Relaxed structures from a DFT study of the etch step (*O)SiF3 + CH2F2(g) → *OCH2F + SiF4(g) (CH2F2 breaking the last Si-O back bond; once the site has reacted with 2 HF) on amorphous SiO2 with 4.1 OH per nm²

They can include metastable forms, forms that only their symmetry keeps from distorting, and reference structures, such as a clean host or a free molecule. Many lattices were held, and may come from another functional. Learned potentials proposed many of the starting structures, and made any amorphous part.

A slab (1 C, 1 F, 15 H, 59 O and 28 Si atoms), relaxed in r2SCAN+rVV10 with the first 34 atoms held:
104
Lattice="12.0481 0 0 -0.1842 12.0409 0 0 0 27.5" pbc="T T F"
H 6.495 8.504 6
H 1.397 2.37 6.221
H 5.891 4.253 6.189
H 11.44 11.547 6.235
O 0.269 11.591 6.618
O 0.771 2.226 6.933
O 8.161 3.645 7.092
H 10.633 4.226 7.212
Si 6.606 3.958 7.436
Si 6.571 8.685 7.449
Si 0.771 0.764 7.654
O 7.192 10.182 7.743
H 2.94 4.14 7.884
Si 9.444 3.98 8.027
O 5.941 2.668 8.148
O 7.549 7.546 8.092
O 5.076 8.57 8.086
O 2.237 0.405 8.21
O 6.488 5.182 8.481
O 9.145 0.083 8.704
O 11.695 0.874 8.784
O 9.067 5.368 8.81
O 3.884 10.753 8.875
O 9.703 2.679 8.951
Si 7.654 6.183 8.968
Si 7.948 10.878 9
Si 3.326 0.06 9.347
Si 10.2 1.178 9.301
Si 4.285 9.267 9.312
O 8.806 9.659 9.647
O 2.968 8.441 9.835
O 6.863 11.426 10.101
O 5.329 9.28 10.562
O 2.308 11.819 10.685
Si 2.953 4.267 9.35
O 2.978 5.866 9.486
O 4.482 1.15 9.661
Si 5.352 2.517 9.651
O 4.322 3.705 10.003
O 1.722 3.575 10.185
O 7.341 6.473 10.525
Si 2.876 7.018 10.584
O 6.587 2.666 10.687
O 10.267 1.039 10.905
Si 9.266 9.523 11.197
O 1.46 6.785 11.341
O 10.819 9.893 11.379
O 4.177 7.032 11.565
Si 1.287 3.241 11.724
Si 7.145 11.528 11.715
O 11.725 3.062 11.792
O 9.012 8.038 11.754
O 9.051 3.141 11.917
Si 4.987 8.411 11.918
Si 10.38 2.191 12.043
Si 7.529 2.541 12.003
Si 7.683 7.136 11.951
O 8.379 10.553 12.065
Si 2.055 0.267 12.152
O 7.772 0.958 12.161
O 2.039 1.891 12.25
O 0.365 11.769 12.319
O 6.437 8.032 12.503
O 1.7 4.515 12.67
Si 11.65 10.393 12.661
Si 1.225 6.069 12.777
O 5.946 11.179 12.751
O 3.989 9.23 12.884
O 7.992 6.047 13.086
O 0.604 9.191 13.053
O 6.755 3.096 13.309
O 11.744 6.122 13.334
O 2.786 11.6 13.285
O 10.441 1.468 13.484
O 2.045 7.028 13.824
H 7.227 3.675 13.943
O 10.688 10.831 13.902
Si 3.432 10.277 13.983
Si 1.286 8.402 14.305
H 6.491 1.531 14.36
Si 6.061 11.291 14.402
Si 10.746 0.288 14.532
Si 8.227 6.247 14.687
O 6.533 0.742 14.927
Si 11.295 6.526 14.865
O 9.726 6.822 14.935
O 2.341 9.472 14.908
O 4.629 10.749 14.941
O 7.184 10.272 14.999
O 8.003 4.729 15.23
H 7.185 8.192 15.212
H 8.047 10.689 15.152
O 0.033 0.742 15.339
O 0.092 7.88 15.279
O 7.165 7.236 15.378
O 9.466 0.102 15.55
H 0.506 0.078 15.847
H 8.566 4.321 15.893
H 0.361 4.861 15.913
O 11.56 5.308 15.902
F 9.079 2.282 16.061
C 9.134 0.982 16.564
H 8.138 0.732 16.93
H 9.896 0.991 17.35

A slab (1 C, 1 F, 15 H, 59 O and 28 Si atoms), relaxed in r2SCAN+rVV10 with the first 34 atoms held:
104
Lattice="12.0481 0 0 -0.1842 12.0409 0 0 0 27.5" pbc="T T F"
H 6.495 8.504 6
H 1.397 2.37 6.221
H 5.891 4.253 6.189
H 11.44 11.547 6.236
O 0.269 11.59 6.618
O 0.771 2.226 6.933
O 8.161 3.645 7.092
H 10.634 4.226 7.212
Si 6.606 3.958 7.436
Si 6.571 8.685 7.449
Si 0.771 0.764 7.654
O 7.192 10.182 7.744
H 2.94 4.14 7.884
Si 9.444 3.98 8.027
O 5.941 2.668 8.148
O 7.549 7.546 8.092
O 5.076 8.57 8.086
O 2.237 0.405 8.21
O 6.488 5.182 8.481
O 9.145 0.083 8.704
O 11.695 0.874 8.784
O 9.067 5.368 8.81
O 3.884 10.753 8.875
O 9.703 2.679 8.951
Si 7.654 6.183 8.968
Si 7.948 10.878 9
Si 3.326 0.06 9.346
Si 10.2 1.178 9.301
Si 4.285 9.267 9.312
O 8.806 9.659 9.647
O 2.968 8.441 9.835
O 6.863 11.426 10.101
O 5.329 9.28 10.562
O 2.308 11.819 10.685
Si 2.945 4.268 9.351
O 2.97 5.866 9.493
Si 5.347 2.52 9.648
O 4.483 1.149 9.661
O 4.315 3.704 10.003
O 1.713 3.578 10.188
O 7.353 6.465 10.53
Si 2.872 7.021 10.59
O 6.591 2.676 10.672
O 10.262 1.039 10.905
Si 9.279 9.528 11.194
O 1.458 6.793 11.352
O 10.834 9.891 11.367
O 4.176 7.033 11.568
Si 1.285 3.243 11.731
Si 7.152 11.529 11.713
O 11.724 3.052 11.806
O 9.017 8.046 11.758
O 9.049 3.144 11.921
Si 4.99 8.411 11.919
Si 10.376 2.186 12.049
Si 7.526 2.549 11.989
Si 7.692 7.137 11.951
O 8.397 10.568 12.057
Si 2.063 0.271 12.155
O 7.754 0.967 12.16
O 2.048 1.897 12.249
O 0.37 11.78 12.325
O 6.441 8.026 12.501
O 1.692 4.522 12.672
Si 11.658 10.396 12.655
Si 1.22 6.077 12.788
O 5.964 11.162 12.755
O 4.002 9.233 12.89
O 0.622 9.203 13.046
O 8.004 6.053 13.099
O 6.734 3.114 13.284
O 11.741 6.14 13.348
O 2.807 11.606 13.276
O 10.41 1.459 13.49
O 2.045 7.034 13.834
H 7.175 3.731 13.897
O 10.673 10.825 13.877
Si 3.445 10.286 13.986
H 6.448 1.532 14.319
Si 1.298 8.42 14.306
Si 6.077 11.293 14.404
Si 10.752 0.272 14.53
Si 8.222 6.305 14.693
O 6.546 0.759 14.9
Si 11.301 6.558 14.88
O 9.729 6.847 14.932
O 2.361 9.478 14.909
O 4.646 10.755 14.943
O 7.211 10.3 15.021
H 8.061 10.736 15.209
O 0.063 0.726 15.287
O 7.974 4.796 15.281
O 0.098 7.914 15.281
H 7.228 8.276 15.252
O 7.178 7.314 15.381
O 9.5 0.08 15.581
O 11.58 5.36 15.935
H 9.104 2.072 15.958
H 0.435 5.114 16.144
H 0.195 0.413 16.186
H 7.808 4.71 16.223
C 9.107 1.092 16.451
H 8.132 0.838 16.864
F 10.016 1.162 17.499

A slab (1 C, 1 F, 15 H, 59 O and 28 Si atoms), relaxed in r2SCAN+rVV10 with the first 34 atoms held:
104
Lattice="12.0481 0 0 -0.1842 12.0409 0 0 0 27.5" pbc="T T F"
H 6.495 8.504 6
H 1.397 2.37 6.221
H 5.891 4.253 6.189
H 11.44 11.547 6.235
O 0.269 11.591 6.618
O 0.771 2.226 6.933
O 8.161 3.645 7.092
H 10.633 4.226 7.212
Si 6.606 3.958 7.436
Si 6.571 8.685 7.449
Si 0.771 0.764 7.654
O 7.192 10.182 7.743
H 2.94 4.14 7.884
Si 9.444 3.98 8.027
O 5.941 2.668 8.148
O 7.549 7.546 8.092
O 5.076 8.57 8.086
O 2.237 0.405 8.21
O 6.488 5.182 8.481
O 9.145 0.083 8.704
O 11.695 0.874 8.784
O 9.067 5.368 8.81
O 3.884 10.753 8.875
O 9.703 2.679 8.951
Si 7.654 6.183 8.968
Si 7.948 10.878 9
Si 3.326 0.06 9.347
Si 10.2 1.178 9.301
Si 4.285 9.267 9.312
O 8.806 9.659 9.647
O 2.968 8.441 9.835
O 6.863 11.426 10.101
O 5.329 9.28 10.562
O 2.308 11.819 10.685
Si 2.962 4.269 9.349
O 2.982 5.867 9.482
Si 5.347 2.511 9.641
O 4.478 1.15 9.654
O 4.332 3.708 10.005
O 1.733 3.576 10.183
O 7.334 6.464 10.526
O 6.605 2.625 10.648
Si 2.873 7.018 10.582
O 10.266 1.038 10.906
Si 9.218 9.53 11.218
O 1.455 6.783 11.334
O 10.754 9.932 11.446
O 4.175 7.028 11.561
Si 1.304 3.242 11.723
Si 7.098 11.552 11.719
O 11.738 3.062 11.781
O 8.996 8.032 11.758
O 9.062 3.157 11.87
Si 4.986 8.405 11.92
Si 10.387 2.207 12.024
Si 7.548 2.546 11.955
Si 7.678 7.118 11.953
Si 2.047 0.268 12.15
O 8.274 10.511 12.088
O 7.788 0.968 12.198
O 2.054 1.893 12.245
O 0.341 11.8 12.28
O 6.428 7.997 12.525
O 1.698 4.52 12.667
Si 11.631 10.439 12.693
O 5.813 11.312 12.671
Si 1.214 6.071 12.773
O 3.999 9.213 12.901
O 8.011 6.007 13.068
O 0.586 9.233 13.074
O 6.756 3.22 13.196
O 11.722 6.121 13.311
O 2.748 11.562 13.275
O 10.4 1.535 13.494
O 2.016 7.046 13.814
H 7.296 3.677 13.872
Si 3.421 10.264 13.989
O 10.724 10.929 13.96
H 5.935 1.963 14.056
Si 1.268 8.418 14.312
Si 5.789 11.723 14.287
Si 10.892 0.417 14.538
O 5.551 1.208 14.542
Si 8.295 6.097 14.659
Si 11.313 6.528 14.854
O 9.727 6.804 14.915
O 2.35 9.452 14.923
O 4.624 10.781 14.918
O 7.169 11.259 14.995
O 0.29 0.902 15.087
O 8.285 4.52 15.107
H 7.895 11.894 15.082
O 0.059 7.901 15.272
H 7.011 7.795 15.401
O 7.146 6.85 15.506
H 11.663 4.452 15.645
O 9.761 0.402 15.743
H 0.603 0.51 15.908
O 11.765 5.374 15.896
H 8.133 4.312 16.033
H 9.578 10.468 16.343
C 9.647 11.482 16.749
F 10.882 11.578 17.387
H 8.874 11.694 17.487
